Relaxed structures from a DFT study of TiBr4 adsorbed on Si-terminated C54-TiSi2(111) precovered with 10.3 Cl per nm²

They can include metastable forms and reference structures, such as a clean host or a free molecule. Learned potentials proposed many of the starting structures, and made any amorphous part.

A slab (Br4Cl14Si48Ti25), relaxed in rev-vdW-DF2 with the first 30 atoms held:
91
Lattice="11.8869 0 0 -3.2621 11.4608 0 0 0 27.5" pbc="T T F"
Si 0.07 2.651 6
Si 6.014 2.651 6
Si 2.945 6.471 6
Si 8.889 6.471 6
Si -0.123 10.292 6
Si 5.82 10.292 6
Si 3.042 1.896 6.934
Si 8.986 1.896 6.934
Si -0.026 5.716 6.934
Si 5.917 5.716 6.934
Si 2.849 9.536 6.934
Si 8.792 9.536 6.934
Ti 5.072 0.384 7.256
Ti 11.016 0.384 7.256
Ti 2.004 4.204 7.256
Ti 7.947 4.204 7.256
Ti -1.065 8.024 7.256
Ti 4.879 8.024 7.256
Ti -0.968 3.448 8.19
Ti 4.975 3.448 8.19
Ti 1.907 7.269 8.19
Ti 7.85 7.269 8.19
Ti -1.162 11.089 8.19
Ti 4.782 11.089 8.19
Si 1.062 1.936 8.512
Si 7.005 1.936 8.512
Si 3.937 5.757 8.512
Si 9.88 5.757 8.512
Si 0.868 9.577 8.512
Si 6.812 9.577 8.512
Si 9.945 1.189 9.422
Si 0.933 5.016 9.427
Si 6.892 4.984 9.427
Si -2.126 8.839 9.433
Si 3.795 8.877 9.424
Si 3.966 1.209 9.457
Si 8.902 3.445 9.726
Si 2.91 3.486 9.685
Si -0.149 7.251 9.672
Si 5.755 7.301 9.669
Si 2.699 11.139 9.686
Si 8.627 11.085 9.708
Si -0.017 2.656 10.566
Si -0.263 10.32 10.564
Si 6.009 2.678 10.75
Si 8.921 6.501 10.719
Si 5.748 10.335 10.655
Si 2.964 6.591 10.788
Ti 4.87 4.984 11.036
Ti 7.723 8.727 10.957
Ti 1.762 8.863 11.01
Ti 8.01 1.185 11.073
Ti -1.025 4.929 11.122
Ti 2.018 1.143 11.229
Si 6.792 6.369 11.775
Ti 4.889 0.388 11.94
Si 3.944 2.806 11.922
Ti 1.833 4.151 11.924
Si 0.873 6.553 11.931
Ti -1.112 8.044 11.884
Ti 4.855 8.126 11.94
Ti 10.874 0.277 12.008
Ti 7.918 4.098 11.954
Si 3.668 10.329 12.033
Si -2.309 10.196 12.106
Si 10.073 2.68 12.224
Si 0.409 2.324 13.148
Si 0.483 9.592 13.16
Si 5.581 10.791 13.346
Cl 6.965 7.973 13.35
Cl 2.979 0.31 13.524
Si 4.274 5.353 13.479
Si 7.84 1.671 13.576
Si 10.274 5.429 13.575
Cl 8.636 10.627 14.094
Cl 2.249 4.811 14.245
Cl 8.162 5.026 14.231
Cl 3.929 7.429 14.178
Cl -1.83 7.559 14.183
Cl 5.797 1.237 14.251
Cl 1.131 9.324 15.126
Cl 0.722 2.03 15.214
Cl 5.227 4.594 15.189
Cl 8.719 2.116 15.402
Cl -0.769 4.887 15.398
Cl 5.393 10.271 15.393
Br 3.79 1.655 17.322
Br -1.888 10.173 17.447
Ti -0.135 11.247 18.549
Br 1.672 9.795 18.791
Br 2.4 0.474 20.651

A slab (Br4Cl14Si48Ti25), relaxed in rev-vdW-DF2 with the first 30 atoms held:
91
Lattice="11.8869 0 0 -3.2621 11.4608 0 0 0 27.5" pbc="T T F"
Si 0.07 2.651 6
Si 6.014 2.651 6
Si 2.945 6.471 6
Si 8.889 6.471 6
Si -0.123 10.292 6
Si 5.82 10.292 6
Si 3.042 1.896 6.934
Si 8.986 1.896 6.934
Si -0.026 5.716 6.934
Si 5.917 5.716 6.934
Si 2.849 9.536 6.934
Si 8.792 9.536 6.934
Ti 5.072 0.384 7.256
Ti 11.016 0.384 7.256
Ti 2.004 4.204 7.256
Ti 7.947 4.204 7.256
Ti -1.065 8.024 7.256
Ti 4.879 8.024 7.256
Ti -0.968 3.448 8.19
Ti 4.975 3.448 8.19
Ti 1.907 7.269 8.19
Ti 7.85 7.269 8.19
Ti -1.162 11.089 8.19
Ti 4.782 11.089 8.19
Si 1.062 1.936 8.512
Si 7.005 1.936 8.512
Si 3.937 5.757 8.512
Si 9.88 5.757 8.512
Si 0.868 9.577 8.512
Si 6.812 9.577 8.512
Si 9.942 1.198 9.428
Si 0.956 5.023 9.416
Si -2.129 8.828 9.423
Si 3.8 8.831 9.445
Si 3.957 1.239 9.462
Si 6.899 4.999 9.455
Si 8.917 3.449 9.731
Si 2.936 3.493 9.719
Si -0.158 7.243 9.676
Si 5.791 7.244 9.687
Si 2.665 11.147 9.688
Si 8.629 11.093 9.685
Si -0.259 10.32 10.547
Si -0.019 2.67 10.565
Si 8.848 6.489 10.649
Si 6.028 2.757 10.706
Si 2.861 6.527 10.723
Si 5.784 10.319 10.707
Ti 7.708 8.72 10.944
Ti -1.024 4.968 10.999
Ti 8.019 1.175 11.141
Ti 4.865 5.048 11.081
Ti 1.751 8.837 11.056
Ti 2.005 1.158 11.205
Ti 1.847 4.166 11.924
Ti -1.228 7.951 11.912
Ti 4.748 8.02 11.855
Si 3.67 10.364 11.882
Ti 4.848 0.336 12.05
Ti 10.919 0.368 11.95
Si 4.034 2.815 12.047
Ti 7.977 4.172 11.96
Si 6.857 6.367 11.976
Si 0.812 6.521 11.998
Si -2.32 10.198 12.057
Si 10.051 2.751 12.236
Si 0.412 2.404 13.131
Si 6.759 1.728 13.173
Si 0.288 9.516 13.174
Si 9.646 5.506 13.35
Cl 6.773 8.107 13.331
Cl 2.835 0.327 13.473
Si 4.218 5.629 13.521
Si 8.969 0.63 13.639
Cl 3.315 7.683 13.863
Cl 8.491 10.688 14.028
Cl 9.67 7.565 14.127
Cl 6.937 3.55 14.214
Cl 2.38 4.716 14.318
Cl 4.997 10.268 14.512
Cl 5.657 0.567 14.599
Cl -1.28 4.8 15.077
Cl 0.747 2.124 15.2
Cl 0.665 9.24 15.212
Cl 9.292 1.629 15.444
Cl 5.244 5.781 15.366
Br 3.981 2.756 17.21
Br -1.387 11.112 17.767
Br 2.402 10.959 18.192
Ti 3.761 0.815 18.484
Br 3.53 1.379 20.732

A slab (Br4Cl14Si48Ti25), relaxed in rev-vdW-DF2 with the first 30 atoms held:
91
Lattice="11.8869 0 0 -3.2621 11.4608 0 0 0 27.5" pbc="T T F"
Si 0.07 2.651 6
Si 6.014 2.651 6
Si 2.945 6.471 6
Si 8.889 6.471 6
Si -0.123 10.292 6
Si 5.82 10.292 6
Si 3.042 1.896 6.934
Si 8.986 1.896 6.934
Si -0.026 5.716 6.934
Si 5.917 5.716 6.934
Si 2.849 9.536 6.934
Si 8.792 9.536 6.934
Ti 5.072 0.384 7.256
Ti 11.016 0.384 7.256
Ti 2.004 4.204 7.256
Ti 7.947 4.204 7.256
Ti -1.065 8.024 7.256
Ti 4.879 8.024 7.256
Ti -0.968 3.448 8.19
Ti 4.975 3.448 8.19
Ti 1.907 7.269 8.19
Ti 7.85 7.269 8.19
Ti -1.162 11.089 8.19
Ti 4.782 11.089 8.19
Si 1.062 1.936 8.512
Si 7.005 1.936 8.512
Si 3.937 5.757 8.512
Si 9.88 5.757 8.512
Si 0.868 9.577 8.512
Si 6.812 9.577 8.512
Si 9.934 1.193 9.433
Si 0.94 5.009 9.402
Si -2.13 8.832 9.422
Si 3.801 8.86 9.431
Si 3.983 1.2 9.46
Si 6.904 5.002 9.458
Si -0.168 7.257 9.645
Si 8.887 3.433 9.728
Si 2.919 3.492 9.677
Si 5.783 7.251 9.702
Si 2.732 11.127 9.729
Si 8.627 11.086 9.684
Si -0.024 2.649 10.562
Si -0.267 10.315 10.559
Si 8.881 6.489 10.733
Si 5.711 10.292 10.676
Si 6.039 2.706 10.809
Si 2.901 6.574 10.751
Ti 7.702 8.722 10.927
Ti -1.026 4.931 10.969
Ti 1.764 8.87 11.019
Ti 4.865 5.027 11.078
Ti 2.007 1.142 11.221
Ti 8.062 1.186 11.198
Ti 4.85 0.361 11.942
Ti 10.885 0.354 11.938
Si 3.92 2.82 11.915
Ti 1.816 4.177 11.885
Si 0.813 6.553 11.912
Ti -1.169 8.021 11.866
Ti 4.79 8.06 11.911
Ti 7.996 4.175 11.973
Si 6.837 6.363 11.99
Si -2.341 10.201 12.06
Si 3.682 10.311 12.137
Si 10.073 2.78 12.285
Si 0.408 2.368 13.127
Si 0.421 9.532 13.166
Cl 6.883 8.184 13.3
Si 8.561 0.034 13.415
Cl 2.906 0.264 13.498
Si 4.152 5.407 13.501
Si 7.538 2.393 13.717
Cl -1.993 7.432 14.049
Cl 8.47 10.731 14.007
Cl 5.578 1.391 14.146
Cl 1.986 5.115 14.143
Si 8.923 5.34 14.177
Cl 3.969 7.496 14.236
Cl 1.052 9.274 15.136
Cl 0.807 2.12 15.186
Cl 4.882 4.481 15.21
Cl -1.259 4.612 15.171
Cl 5.409 10.667 15.31
Cl 8.151 2.408 15.724
Cl 7.747 5.933 15.809
Br -2.216 9.802 17.268
Br 3.704 1.095 17.361
Ti -0.484 10.749 18.511
Br 1.164 9.147 18.908
Br 1.93 0.039 20.544

A slab (Cl14Si48Ti24), relaxed in rev-vdW-DF2 with the first 30 atoms held:
86
Lattice="11.8869 0 0 -3.2621 11.4608 0 0 0 27.5" pbc="T T F"
Si 0.07 2.651 6
Si 6.014 2.651 6
Si 2.945 6.471 6
Si 8.889 6.471 6
Si -0.123 10.292 6
Si 5.82 10.292 6
Si 3.042 1.896 6.934
Si 8.986 1.896 6.934
Si -0.026 5.716 6.934
Si 5.917 5.716 6.934
Si 2.849 9.536 6.934
Si 8.792 9.536 6.934
Ti 5.072 0.384 7.256
Ti 11.016 0.384 7.256
Ti 2.004 4.204 7.256
Ti 7.947 4.204 7.256
Ti -1.065 8.024 7.256
Ti 4.879 8.024 7.256
Ti -0.968 3.448 8.19
Ti 4.975 3.448 8.19
Ti 1.907 7.269 8.19
Ti 7.85 7.269 8.19
Ti -1.162 11.089 8.19
Ti 4.782 11.089 8.19
Si 1.062 1.936 8.512
Si 7.005 1.936 8.512
Si 3.937 5.757 8.512
Si 9.88 5.757 8.512
Si 0.868 9.577 8.512
Si 6.812 9.577 8.512
Si 9.946 1.189 9.422
Si 0.934 5.015 9.426
Si 6.892 4.983 9.427
Si -2.126 8.84 9.433
Si 3.794 8.878 9.425
Si 3.967 1.208 9.457
Si 8.902 3.444 9.726
Si 2.911 3.485 9.685
Si -0.151 7.252 9.669
Si 5.755 7.301 9.669
Si 2.7 11.139 9.687
Si 8.628 11.086 9.71
Si -0.017 2.655 10.568
Si -0.264 10.318 10.565
Si 8.921 6.501 10.717
Si 5.75 10.336 10.655
Si 6.008 2.678 10.751
Si 2.964 6.592 10.786
Ti 4.869 4.985 11.035
Ti 7.723 8.727 10.959
Ti 1.761 8.864 11.015
Ti 8.011 1.186 11.078
Ti -1.028 4.927 11.116
Ti 2.019 1.142 11.228
Si 6.791 6.368 11.774
Ti 4.891 0.386 11.941
Si 3.944 2.808 11.924
Ti 1.833 4.15 11.92
Si 0.869 6.549 11.922
Ti -1.112 8.044 11.881
Ti 4.855 8.127 11.939
Ti 10.878 0.276 12.012
Ti 7.921 4.098 11.952
Si 3.67 10.329 12.033
Si -2.309 10.193 12.113
Si 10.08 2.68 12.23
Si 0.421 2.319 13.152
Si 0.48 9.589 13.169
Cl 6.966 7.973 13.348
Si 5.586 10.788 13.343
Cl 2.981 0.311 13.513
Si 4.265 5.361 13.475
Si 7.837 1.669 13.578
Si 10.264 5.415 13.567
Cl 8.644 10.624 14.107
Cl 2.229 4.844 14.232
Cl 8.148 5.021 14.229
Cl 3.932 7.439 14.178
Cl -1.832 7.543 14.177
Cl 5.794 1.237 14.261
Cl 0.767 2.03 15.217
Cl 5.204 4.589 15.185
Cl 1.084 9.329 15.15
Cl 8.723 2.114 15.401
Cl -0.785 4.858 15.389
Cl 5.396 10.27 15.389
